Relaxed surfaces of NiGa (Pm-3m)

Miller indices refer to the conventional cell with roughly a = 2.9 Å. A slab's termination, or an adsorbate's site, needn't be the most stable one. Unless it was free, the lattice is the bulk crystal's, which may come from another functional.

A (110) slab (5 Ga and 5 Ni atoms), relaxed in r2SCAN:
10
Lattice="2.8779 0 0 0 4.0699 0 0 0 22.1198" pbc="T T F"
Ga 1.439 2.035 6.851
Ni 0 0 7.088
Ga 1.439 0 9.009
Ni 0 2.035 9.069
Ni 0 0 11.06
Ga 1.439 2.035 11.06
Ga 1.439 0 13.111
Ni 0 2.035 13.051
Ni 0 0 15.032
Ga 1.439 2.035 15.269

A (110) slab with H added as an adsorbate (20 Ga, 1 H and 20 Ni atoms), relaxed in r2SCAN with the first 24 atoms held:
41
Lattice="5.7557 4.0699 0 -5.7557 4.0699 0 0 0 22.1198" pbc="T T F"
Ga -1.439 2.035 5.601
Ga 1.439 2.035 5.601
Ga -1.439 6.105 5.601
Ga 1.439 6.105 5.601
Ni 0 0 5.838
Ni -2.878 4.07 5.838
Ni 0 4.07 5.838
Ni 2.878 4.07 5.838
Ni -2.878 2.035 7.819
Ni 0 2.035 7.819
Ni 2.878 2.035 7.819
Ga -4.317 4.07 7.759
Ga -1.439 4.07 7.759
Ga 1.439 4.07 7.759
Ga 4.317 4.07 7.759
Ni 0 6.105 7.819
Ni 0 0 9.81
Ga -1.439 2.035 9.81
Ga 1.439 2.035 9.81
Ni -2.878 4.07 9.81
Ni 0 4.07 9.81
Ni 2.878 4.07 9.81
Ga -1.439 6.105 9.81
Ga 1.439 6.105 9.81
Ni -2.878 2.046 11.827
Ni 0.008 2.058 11.823
Ni 2.87 2.058 11.823
Ga -4.317 4.083 11.822
Ni 0 6.116 11.827
Ga -1.467 4.086 11.877
Ga 1.439 4.091 11.861
Ga 4.345 4.086 11.877
Ni -5.648 4.077 13.83
Ni -2.986 4.077 13.83
Ni -0.067 4.086 13.791
Ni 2.945 4.086 13.791
Ga -1.44 2.05 14.047
Ga 1.439 2.163 13.981
Ga 1.439 6.02 13.986
Ga -1.438 6.12 14.047
H -4.317 4.313 14.802

A (110) slab with H added as an adsorbate (20 Ga, 1 H and 20 Ni atoms), relaxed in r2SCAN with the first 24 atoms held:
41
Lattice="5.7557 4.0699 0 -5.7557 4.0699 0 0 0 22.1198" pbc="T T F"
Ga -1.439 2.035 5.601
Ga 1.439 2.035 5.601
Ga -1.439 6.105 5.601
Ga 1.439 6.105 5.601
Ni 0 0 5.838
Ni -2.878 4.07 5.838
Ni 0 4.07 5.838
Ni 2.878 4.07 5.838
Ni -2.878 2.035 7.819
Ni 0 2.035 7.819
Ni 2.878 2.035 7.819
Ga -4.317 4.07 7.759
Ga -1.439 4.07 7.759
Ga 1.439 4.07 7.759
Ga 4.317 4.07 7.759
Ni 0 6.105 7.819
Ni 0 0 9.81
Ga -1.439 2.035 9.81
Ga 1.439 2.035 9.81
Ni -2.878 4.07 9.81
Ni 0 4.07 9.81
Ni 2.878 4.07 9.81
Ga -1.439 6.105 9.81
Ga 1.439 6.105 9.81
Ni -2.878 2.035 11.809
Ni 2.878 2.035 11.809
Ga -1.429 4.07 11.838
Ga 1.429 4.07 11.838
Ni 0 2.01 11.851
Ga -4.316 4.07 11.872
Ga 4.316 4.07 11.872
Ni 0 6.13 11.851
Ni -2.839 4.07 13.765
Ni 0 4.07 13.771
Ni 2.839 4.07 13.765
Ni 0 0 13.889
Ga -1.441 2.045 14.028
Ga 1.441 2.045 14.028
Ga -1.441 6.095 14.028
Ga 1.441 6.095 14.028
H 0 0 15.356

A (110) slab with CO added as an adsorbate (1 C, 20 Ga, 20 Ni and 1 O atoms), relaxed in r2SCAN with the first 24 atoms held:
42
Lattice="5.7557 4.0699 0 -5.7557 4.0699 0 0 0 22.1198" pbc="T T F"
Ga -1.439 2.035 5.601
Ga 1.439 2.035 5.601
Ga -1.439 6.105 5.601
Ga 1.439 6.105 5.601
Ni 0 0 5.838
Ni -2.878 4.07 5.838
Ni 0 4.07 5.838
Ni 2.878 4.07 5.838
Ni -2.878 2.035 7.819
Ni 0 2.035 7.819
Ni 2.878 2.035 7.819
Ga -4.317 4.07 7.759
Ga -1.439 4.07 7.759
Ga 1.439 4.07 7.759
Ga 4.317 4.07 7.759
Ni 0 6.105 7.819
Ni 0 0 9.81
Ga -1.439 2.035 9.81
Ga 1.439 2.035 9.81
Ni -2.878 4.07 9.81
Ni 0 4.07 9.81
Ni 2.878 4.07 9.81
Ga -1.439 6.105 9.81
Ga 1.439 6.105 9.81
Ni -2.878 2.035 11.784
Ni 2.878 2.035 11.784
Ga -1.429 4.07 11.835
Ga 1.43 4.07 11.836
Ni 0 2.013 11.863
Ga -4.345 4.07 11.898
Ga 4.346 4.07 11.898
Ni 0 6.126 11.863
Ni -2.864 4.07 13.753
Ni -0.001 4.07 13.775
Ni 2.868 4.07 13.755
Ga -1.471 2.08 13.985
Ga 1.472 2.082 13.982
Ga -1.471 6.06 13.985
Ga 1.472 6.058 13.982
Ni -5.754 4.07 14.082
C -5.737 4.07 15.834
O -5.723 4.07 16.978

A (110) slab with CO added as an adsorbate (1 C, 20 Ga, 20 Ni and 1 O atoms), relaxed in r2SCAN with the first 24 atoms held:
42
Lattice="5.7557 4.0699 0 -5.7557 4.0699 0 0 0 22.1198" pbc="T T F"
Ga -1.439 2.035 5.601
Ga 1.439 2.035 5.601
Ga -1.439 6.105 5.601
Ga 1.439 6.105 5.601
Ni 0 0 5.838
Ni -2.878 4.07 5.838
Ni 0 4.07 5.838
Ni 2.878 4.07 5.838
Ni -2.878 2.035 7.819
Ni 0 2.035 7.819
Ni 2.878 2.035 7.819
Ga -4.317 4.07 7.759
Ga -1.439 4.07 7.759
Ga 1.439 4.07 7.759
Ga 4.317 4.07 7.759
Ni 0 6.105 7.819
Ni 0 0 9.81
Ga -1.439 2.035 9.81
Ga 1.439 2.035 9.81
Ni -2.878 4.07 9.81
Ni 0 4.07 9.81
Ni 2.878 4.07 9.81
Ga -1.439 6.105 9.81
Ga 1.439 6.105 9.81
Ni -2.873 2.039 11.838
Ni -0.003 2.055 11.84
Ni 2.881 2.055 11.84
Ga -4.317 4.08 11.843
Ni -0.004 6.109 11.838
Ga -1.488 4.081 11.867
Ga 1.439 4.082 11.854
Ga 4.366 4.081 11.867
Ni -0.156 4.086 13.791
Ni 3.034 4.086 13.791
Ga 1.439 2.26 13.926
Ga 1.439 5.912 13.923
Ni -5.58 4.088 13.952
Ni -3.054 4.088 13.952
Ga -1.44 2.051 14.097
Ga -1.438 6.121 14.097
C -4.317 4.089 15.366
O -4.317 4.091 16.534
